Relaxed structures from a DFT study of the etch step *GeF2 + HF(g) → *GeF2-F + H (on 1 O) (HF splitting its H-F bond) on fluorinated rutile GeO2(110), with 5.6 terminal F and 5.6 bridging F per nm²

They can include metastable forms, forms that only their symmetry keeps from distorting, and reference structures, such as a clean host or a free molecule. Many lattices were held, and may come from another functional. Learned potentials proposed many of the starting structures, and made any amorphous part.

A slab (25 F, 48 Ge, 1 H and 84 O atoms), relaxed in r2SCAN+rVV10 with the first 78 atoms held:
158
Lattice="10.6193 0 0 3.3333 10.0826 0 0 0 27.5" pbc="T T F"
F 0 0 6
F 2.326 1.68 6
F 4.652 3.361 6
F 6.977 5.041 6
F 9.302 6.722 6
F 11.627 8.402 6
F 6.473 0.841 6.663
F 8.798 2.521 6.663
F 11.123 4.201 6.662
F 2.83 5.882 6.662
F 5.155 7.562 6.662
F 7.481 9.243 6.663
Ge 0 0.001 7.717
Ge 2.326 1.681 7.717
Ge 4.651 3.361 7.717
Ge 6.977 5.042 7.717
Ge 9.302 6.722 7.717
Ge 11.627 8.403 7.717
O 8.725 0.173 7.83
O 4.22 1.508 7.831
O 11.05 1.853 7.83
O 6.546 3.189 7.831
O 2.756 3.534 7.83
O 8.871 4.869 7.831
O 5.082 5.214 7.83
O 11.196 6.55 7.83
O 7.407 6.895 7.83
O 2.903 8.23 7.83
O 9.733 8.575 7.83
O 5.228 9.91 7.83
Ge 5.31 0.001 7.934
Ge 7.635 1.681 7.933
Ge 9.961 3.361 7.933
Ge 1.667 5.042 7.933
Ge 3.992 6.722 7.933
Ge 6.318 8.403 7.933
O 6.473 0.841 9.081
O 8.798 2.521 9.081
O 11.123 4.201 9.081
O 2.829 5.882 9.081
O 5.155 7.562 9.081
O 7.48 9.243 9.081
O 0.001 0 9.687
O 2.326 1.681 9.687
O 4.651 3.361 9.687
O 6.977 5.041 9.687
O 9.302 6.722 9.687
O 11.628 8.402 9.687
Ge 1.163 0.84 10.883
Ge 3.489 2.521 10.883
Ge 5.814 4.201 10.883
Ge 8.139 5.882 10.883
Ge 10.465 7.562 10.883
Ge 12.79 9.243 10.883
O 8.341 0.704 10.957
Ge 6.473 0.84 11.008
O 4.604 0.977 10.957
O 10.666 2.385 10.957
Ge 8.798 2.521 11.009
O 6.93 2.657 10.957
O 2.373 4.065 10.957
Ge 11.123 4.201 11.009
O 9.255 4.338 10.958
O 4.698 5.745 10.957
Ge 2.83 5.882 11.008
O 11.58 6.018 10.957
O 7.023 7.426 10.957
Ge 5.155 7.562 11.008
O 3.287 7.699 10.958
O 9.349 9.106 10.957
Ge 7.481 9.243 11.008
O 5.612 9.379 10.957
O 0 0.001 12.112
O 2.326 1.681 12.112
O 4.651 3.361 12.112
O 6.976 5.042 12.112
O 9.302 6.722 12.112
O 11.627 8.403 12.112
O 6.474 0.839 12.888
O 8.8 2.519 12.887
O 11.124 4.2 12.887
O 2.829 5.881 12.887
O 5.156 7.562 12.887
O 7.482 9.242 12.887
O 8.753 0.135 14.042
O 4.196 1.543 14.044
Ge 2.328 1.679 13.991
O 11.079 1.816 14.042
O 6.521 3.222 14.041
Ge 4.653 3.36 13.994
O 2.784 3.496 14.043
O 8.846 4.903 14.043
Ge 6.977 5.039 13.993
O 5.108 5.178 14.039
O 11.172 6.583 14.042
Ge 9.303 6.72 13.99
O 7.434 6.857 14.041
O 2.879 8.264 14.042
Ge 11.629 8.401 13.99
O 9.76 8.537 14.042
O 5.205 9.944 14.042
Ge 3.336 10.081 13.99
Ge 7.637 1.679 14.117
Ge 9.962 3.359 14.117
Ge 1.668 5.039 14.116
Ge 3.994 6.72 14.113
Ge 6.321 8.401 14.114
Ge 8.645 10.081 14.118
O 6.475 0.838 15.316
O 8.8 2.518 15.315
O 11.128 4.198 15.315
O 2.834 5.879 15.315
O 5.158 7.559 15.313
O 7.481 9.239 15.316
O 2.33 1.678 15.92
O 4.654 3.366 15.921
O 6.971 5.041 15.919
O 9.299 6.723 15.917
O 11.629 8.4 15.917
O 3.338 10.081 15.917
Ge 1.165 0.84 17.071
Ge 3.494 2.519 17.071
Ge 5.816 4.199 17.088
Ge 8.142 5.876 17.065
Ge 10.466 7.56 17.069
Ge 12.791 9.243 17.066
O 8.37 0.666 17.17
O 4.581 1.007 17.17
O 10.697 2.346 17.172
O 6.906 2.691 17.176
O 2.402 4.031 17.179
O 9.235 4.37 17.164
O 4.726 5.712 17.191
O 11.554 6.053 17.166
O 7.045 7.388 17.182
O 3.266 7.736 17.167
O 9.378 9.066 17.173
O 5.586 9.41 17.18
Ge 6.475 0.838 17.287
Ge 8.801 2.519 17.285
Ge 11.126 4.199 17.285
Ge 2.827 5.881 17.28
Ge 5.156 7.563 17.271
Ge 7.485 9.24 17.286
F 2.327 1.677 18.342
F 4.648 3.345 18.34
F 7.003 5.04 18.335
F 9.305 6.719 18.339
F 11.633 8.4 18.34
F 3.335 10.08 18.342
F 6.479 0.83 19.007
F 8.807 2.517 19.006
F 11.125 4.205 19.006
F 2.814 5.918 19.005
F 5.135 7.57 19.015
F 7.479 9.239 19.008
H 4.958 6.054 20.086
F 5.216 5.194 20.331

A slab (25 F, 48 Ge, 1 H and 84 O atoms), relaxed in r2SCAN+rVV10 with the first 78 atoms held:
158
Lattice="10.6193 0 0 3.3333 10.0826 0 0 0 27.5" pbc="T T F"
F 0 0 6
F 2.326 1.68 6
F 4.652 3.361 6
F 6.977 5.041 6
F 9.302 6.722 6
F 11.627 8.402 6
F 6.473 0.841 6.663
F 8.798 2.521 6.663
F 11.123 4.201 6.662
F 2.83 5.882 6.662
F 5.155 7.562 6.662
F 7.481 9.243 6.663
Ge 0 0.001 7.717
Ge 2.326 1.681 7.717
Ge 4.651 3.361 7.717
Ge 6.977 5.042 7.717
Ge 9.302 6.722 7.717
Ge 11.627 8.403 7.717
O 8.725 0.173 7.83
O 4.22 1.508 7.831
O 11.05 1.853 7.83
O 6.546 3.189 7.831
O 2.756 3.534 7.83
O 8.871 4.869 7.831
O 5.082 5.214 7.83
O 11.196 6.55 7.83
O 7.407 6.895 7.83
O 2.903 8.23 7.83
O 9.733 8.575 7.83
O 5.228 9.91 7.83
Ge 5.31 0.001 7.934
Ge 7.635 1.681 7.933
Ge 9.961 3.361 7.933
Ge 1.667 5.042 7.933
Ge 3.992 6.722 7.933
Ge 6.318 8.403 7.933
O 6.473 0.841 9.081
O 8.798 2.521 9.081
O 11.123 4.201 9.081
O 2.829 5.882 9.081
O 5.155 7.562 9.081
O 7.48 9.243 9.081
O 0.001 0 9.687
O 2.326 1.681 9.687
O 4.651 3.361 9.687
O 6.977 5.041 9.687
O 9.302 6.722 9.687
O 11.628 8.402 9.687
Ge 1.163 0.84 10.883
Ge 3.489 2.521 10.883
Ge 5.814 4.201 10.883
Ge 8.139 5.882 10.883
Ge 10.465 7.562 10.883
Ge 12.79 9.243 10.883
O 8.341 0.704 10.957
Ge 6.473 0.84 11.008
O 4.604 0.977 10.957
O 10.666 2.385 10.957
Ge 8.798 2.521 11.009
O 6.93 2.657 10.957
O 2.373 4.065 10.957
Ge 11.123 4.201 11.009
O 9.255 4.338 10.958
O 4.698 5.745 10.957
Ge 2.83 5.882 11.008
O 11.58 6.018 10.957
O 7.023 7.426 10.957
Ge 5.155 7.562 11.008
O 3.287 7.699 10.958
O 9.349 9.106 10.957
Ge 7.481 9.243 11.008
O 5.612 9.379 10.957
O 0 0.001 12.112
O 2.326 1.681 12.112
O 4.651 3.361 12.112
O 6.976 5.042 12.112
O 9.302 6.722 12.112
O 11.627 8.403 12.112
O 6.464 0.859 12.876
O 8.783 2.538 12.88
O 11.114 4.212 12.88
O 2.826 5.883 12.892
O 5.157 7.565 12.891
O 7.477 9.246 12.875
Ge 10.615 0.009 13.98
O 8.75 0.14 14.011
Ge 2.323 1.689 13.988
O 11.075 1.823 14.014
Ge 4.649 3.374 14.009
O 2.785 3.512 14.046
Ge 6.969 5.05 14.018
Ge 9.291 6.723 14.017
O 2.874 8.269 14.035
Ge 11.62 8.409 13.98
O 9.751 8.535 14.029
O 5.198 9.947 14.041
Ge 5.308 0.008 14.103
O 4.194 1.566 14.058
Ge 7.638 1.679 14.115
O 6.515 3.243 14.099
Ge 9.955 3.362 14.109
O 8.822 4.91 14.08
Ge 12.276 5.041 14.12
O 5.111 5.189 14.067
O 11.168 6.587 14.059
Ge 3.982 6.738 14.1
O 7.417 6.856 14.066
Ge 6.319 8.414 14.116
O 6.483 0.818 15.281
O 8.815 2.507 15.295
O 11.107 4.205 15.293
O 2.864 5.877 15.32
O 5.142 7.545 15.32
O 7.472 9.266 15.282
O 10.603 0.018 15.895
O 2.281 1.715 15.902
O 11.632 8.431 15.892
O 4.616 3.42 16.002
O 9.27 6.754 15.953
O 6.927 5.088 16.114
O 6.936 2.605 17.032
Ge 10.47 7.624 17.046
Ge 1.112 0.88 17.055
O 4.56 1.021 17.094
Ge 3.406 2.525 17.09
O 2.317 4.074 17.123
O 9.218 4.389 17.145
O 11.526 6.089 17.094
O 7.014 7.507 17.097
O 3.26 7.749 17.127
O 9.37 9.114 17.131
Ge 12.783 9.271 17.057
O 5.558 9.489 17.132
O 8.373 0.667 17.164
O 10.66 2.371 17.164
Ge 5.864 4.055 17.156
Ge 2.717 5.921 17.242
Ge 8.152 5.968 17.203
Ge 5.152 7.703 17.236
Ge 6.467 0.826 17.265
Ge 8.797 2.526 17.275
Ge 11.073 4.233 17.28
Ge 7.476 9.301 17.271
O 4.705 5.698 17.447
F 10.606 0.001 18.329
F 2.199 1.65 18.336
F 11.682 8.44 18.32
H 4.717 5.727 18.443
F 9.554 6.929 18.393
F 4.211 3.125 18.501
F 6.143 4.176 18.837
F 7.634 5.784 18.815
F 6.443 0.878 18.982
F 8.752 2.539 18.991
F 11.101 4.261 18.999
F 2.781 5.943 18.978
F 5.114 7.605 18.97
F 7.448 9.304 18.991

A slab (25 F, 48 Ge, 1 H and 84 O atoms), relaxed in r2SCAN+rVV10 with the first 78 atoms held:
158
Lattice="10.6193 0 0 3.3333 10.0826 0 0 0 27.5" pbc="T T F"
F 0 0 6
F 2.326 1.68 6
F 4.652 3.361 6
F 6.977 5.041 6
F 9.302 6.722 6
F 11.627 8.402 6
F 6.473 0.841 6.663
F 8.798 2.521 6.663
F 11.123 4.201 6.662
F 2.83 5.882 6.662
F 5.155 7.562 6.662
F 7.481 9.243 6.663
Ge 0 0.001 7.717
Ge 2.326 1.681 7.717
Ge 4.651 3.361 7.717
Ge 6.977 5.042 7.717
Ge 9.302 6.722 7.717
Ge 11.627 8.403 7.717
O 8.725 0.173 7.83
O 4.22 1.508 7.831
O 11.05 1.853 7.83
O 6.546 3.189 7.831
O 2.756 3.534 7.83
O 8.871 4.869 7.831
O 5.082 5.214 7.83
O 11.196 6.55 7.83
O 7.407 6.895 7.83
O 2.903 8.23 7.83
O 9.733 8.575 7.83
O 5.228 9.91 7.83
Ge 5.31 0.001 7.934
Ge 7.635 1.681 7.933
Ge 9.961 3.361 7.933
Ge 1.667 5.042 7.933
Ge 3.992 6.722 7.933
Ge 6.318 8.403 7.933
O 6.473 0.841 9.081
O 8.798 2.521 9.081
O 11.123 4.201 9.081
O 2.829 5.882 9.081
O 5.155 7.562 9.081
O 7.48 9.243 9.081
O 0.001 0 9.687
O 2.326 1.681 9.687
O 4.651 3.361 9.687
O 6.977 5.041 9.687
O 9.302 6.722 9.687
O 11.628 8.402 9.687
Ge 1.163 0.84 10.883
Ge 3.489 2.521 10.883
Ge 5.814 4.201 10.883
Ge 8.139 5.882 10.883
Ge 10.465 7.562 10.883
Ge 12.79 9.243 10.883
O 8.341 0.704 10.957
Ge 6.473 0.84 11.008
O 4.604 0.977 10.957
O 10.666 2.385 10.957
Ge 8.798 2.521 11.009
O 6.93 2.657 10.957
O 2.373 4.065 10.957
Ge 11.123 4.201 11.009
O 9.255 4.338 10.958
O 4.698 5.745 10.957
Ge 2.83 5.882 11.008
O 11.58 6.018 10.957
O 7.023 7.426 10.957
Ge 5.155 7.562 11.008
O 3.287 7.699 10.958
O 9.349 9.106 10.957
Ge 7.481 9.243 11.008
O 5.612 9.379 10.957
O 0 0.001 12.112
O 2.326 1.681 12.112
O 4.651 3.361 12.112
O 6.976 5.042 12.112
O 9.302 6.722 12.112
O 11.627 8.403 12.112
O 6.475 0.837 12.887
O 8.801 2.519 12.888
O 11.126 4.199 12.887
O 2.831 5.88 12.888
O 5.157 7.56 12.888
O 7.482 9.24 12.888
O 8.752 0.135 14.044
O 4.197 1.542 14.039
Ge 2.328 1.679 13.99
O 11.078 1.816 14.044
O 6.523 3.221 14.037
Ge 4.654 3.36 13.993
O 2.785 3.496 14.045
O 8.847 4.902 14.041
Ge 6.978 5.039 13.994
O 5.11 5.177 14.042
O 11.172 6.583 14.04
Ge 9.303 6.72 13.991
O 7.435 6.857 14.045
O 2.878 8.264 14.04
Ge 11.629 8.4 13.99
O 9.76 8.538 14.044
O 5.204 9.944 14.04
Ge 3.335 10.081 13.99
Ge 7.638 1.679 14.114
Ge 9.963 3.36 14.117
Ge 1.669 5.04 14.118
Ge 3.994 6.72 14.117
Ge 6.319 8.4 14.119
Ge 8.644 10.08 14.115
O 6.473 0.84 15.314
O 8.797 2.52 15.316
O 11.123 4.201 15.315
O 2.831 5.881 15.316
O 5.156 7.561 15.316
O 7.483 9.243 15.317
O 2.334 1.673 15.917
O 4.662 3.356 15.919
O 6.979 5.031 15.921
O 9.304 6.718 15.92
O 11.629 8.397 15.918
O 3.337 10.078 15.917
Ge 1.168 0.836 17.069
Ge 3.492 2.52 17.066
Ge 5.817 4.198 17.088
Ge 8.14 5.877 17.071
Ge 10.469 7.556 17.071
Ge 12.795 9.235 17.067
O 8.367 0.661 17.167
O 4.588 1.009 17.183
O 10.698 2.343 17.165
O 6.907 2.685 17.192
O 2.399 4.026 17.163
O 9.232 4.366 17.181
O 4.728 5.706 17.173
O 11.557 6.05 17.175
O 7.053 7.389 17.169
O 3.264 7.73 17.173
O 9.382 9.07 17.179
O 5.59 9.412 17.175
Ge 6.478 0.834 17.272
Ge 8.806 2.515 17.282
Ge 11.128 4.197 17.286
Ge 2.833 5.877 17.287
Ge 5.159 7.557 17.288
Ge 7.483 9.238 17.287
F 2.328 1.678 18.339
F 4.631 3.358 18.335
F 6.985 5.052 18.34
F 9.305 6.721 18.342
F 11.632 8.4 18.343
F 3.334 10.079 18.341
F 6.499 0.828 19.017
F 8.82 2.479 19.006
F 11.131 4.19 19.007
F 2.832 5.876 19.007
F 5.16 7.562 19.008
F 7.491 9.24 19.009
H 6.655 2.334 20.09
F 6.402 3.191 20.349

A slab (25 F, 48 Ge, 1 H and 84 O atoms), relaxed in r2SCAN+rVV10 with the first 78 atoms held:
158
Lattice="10.6193 0 0 3.3333 10.0826 0 0 0 27.5" pbc="T T F"
F 0 0 6
F 2.326 1.68 6
F 4.652 3.361 6
F 6.977 5.041 6
F 9.302 6.722 6
F 11.627 8.402 6
F 6.473 0.841 6.663
F 8.798 2.521 6.663
F 11.123 4.201 6.662
F 2.83 5.882 6.662
F 5.155 7.562 6.662
F 7.481 9.243 6.663
Ge 0 0.001 7.717
Ge 2.326 1.681 7.717
Ge 4.651 3.361 7.717
Ge 6.977 5.042 7.717
Ge 9.302 6.722 7.717
Ge 11.627 8.403 7.717
O 8.725 0.173 7.83
O 4.22 1.508 7.831
O 11.05 1.853 7.83
O 6.546 3.189 7.831
O 2.756 3.534 7.83
O 8.871 4.869 7.831
O 5.082 5.214 7.83
O 11.196 6.55 7.83
O 7.407 6.895 7.83
O 2.903 8.23 7.83
O 9.733 8.575 7.83
O 5.228 9.91 7.83
Ge 5.31 0.001 7.934
Ge 7.635 1.681 7.933
Ge 9.961 3.361 7.933
Ge 1.667 5.042 7.933
Ge 3.992 6.722 7.933
Ge 6.318 8.403 7.933
O 6.473 0.841 9.081
O 8.798 2.521 9.081
O 11.123 4.201 9.081
O 2.829 5.882 9.081
O 5.155 7.562 9.081
O 7.48 9.243 9.081
O 0.001 0 9.687
O 2.326 1.681 9.687
O 4.651 3.361 9.687
O 6.977 5.041 9.687
O 9.302 6.722 9.687
O 11.628 8.402 9.687
Ge 1.163 0.84 10.883
Ge 3.489 2.521 10.883
Ge 5.814 4.201 10.883
Ge 8.139 5.882 10.883
Ge 10.465 7.562 10.883
Ge 12.79 9.243 10.883
O 8.341 0.704 10.957
Ge 6.473 0.84 11.008
O 4.604 0.977 10.957
O 10.666 2.385 10.957
Ge 8.798 2.521 11.009
O 6.93 2.657 10.957
O 2.373 4.065 10.957
Ge 11.123 4.201 11.009
O 9.255 4.338 10.958
O 4.698 5.745 10.957
Ge 2.83 5.882 11.008
O 11.58 6.018 10.957
O 7.023 7.426 10.957
Ge 5.155 7.562 11.008
O 3.287 7.699 10.958
O 9.349 9.106 10.957
Ge 7.481 9.243 11.008
O 5.612 9.379 10.957
O 0 0.001 12.112
O 2.326 1.681 12.112
O 4.651 3.361 12.112
O 6.976 5.042 12.112
O 9.302 6.722 12.112
O 11.627 8.403 12.112
O 6.472 0.842 12.888
O 8.798 2.523 12.888
O 11.122 4.203 12.888
O 2.828 5.884 12.887
O 5.155 7.565 12.888
O 7.48 9.245 12.887
Ge 10.619 0.003 13.99
O 8.75 0.139 14.041
O 4.194 1.547 14.044
Ge 2.326 1.683 13.99
O 11.076 1.82 14.04
O 6.52 3.226 14.042
Ge 4.652 3.364 13.993
O 2.782 3.501 14.04
O 8.845 4.907 14.045
Ge 6.975 5.043 13.994
O 5.107 5.182 14.038
O 11.171 6.586 14.043
Ge 9.301 6.724 13.991
O 7.433 6.861 14.041
O 2.877 8.267 14.043
Ge 11.627 8.404 13.99
O 9.758 8.541 14.041
O 5.202 9.948 14.043
Ge 5.31 0.003 14.118
Ge 7.635 1.683 14.118
Ge 9.96 3.363 14.119
Ge 1.666 5.042 14.115
Ge 3.993 6.724 14.114
Ge 6.319 8.405 14.117
O 6.473 0.842 15.316
O 8.798 2.523 15.316
O 11.126 4.204 15.317
O 2.831 5.882 15.315
O 5.155 7.562 15.316
O 7.481 9.242 15.315
O 10.618 0.005 15.917
O 2.323 1.69 15.917
O 4.651 3.373 15.919
O 6.969 5.047 15.921
O 9.3 6.725 15.92
O 11.625 8.405 15.918
Ge 1.162 0.846 17.068
Ge 3.49 2.524 17.067
Ge 5.813 4.205 17.088
Ge 8.136 5.884 17.071
Ge 10.461 7.568 17.071
Ge 12.786 9.25 17.067
O 8.365 0.673 17.172
O 4.577 1.013 17.164
O 10.693 2.352 17.174
O 6.903 2.698 17.174
O 2.4 4.04 17.184
O 9.232 4.377 17.168
O 4.72 5.715 17.192
O 11.557 6.06 17.18
O 7.044 7.395 17.18
O 3.256 7.737 17.167
O 9.374 9.073 17.175
O 5.584 9.422 17.165
Ge 6.47 0.845 17.287
Ge 8.796 2.526 17.288
Ge 11.122 4.204 17.287
Ge 2.827 5.888 17.274
Ge 5.153 7.572 17.281
Ge 7.479 9.248 17.286
F 10.617 0.002 18.34
F 2.325 1.683 18.338
F 4.643 3.344 18.336
F 6.992 5.046 18.339
F 9.303 6.725 18.342
F 11.628 8.408 18.343
F 6.47 0.843 19.007
F 8.801 2.524 19.008
F 11.125 4.21 19.009
F 2.83 5.911 19.017
F 5.122 7.596 19.007
F 7.472 9.25 19.007
H 4.359 5.627 20.099
F 5.081 5.092 20.34
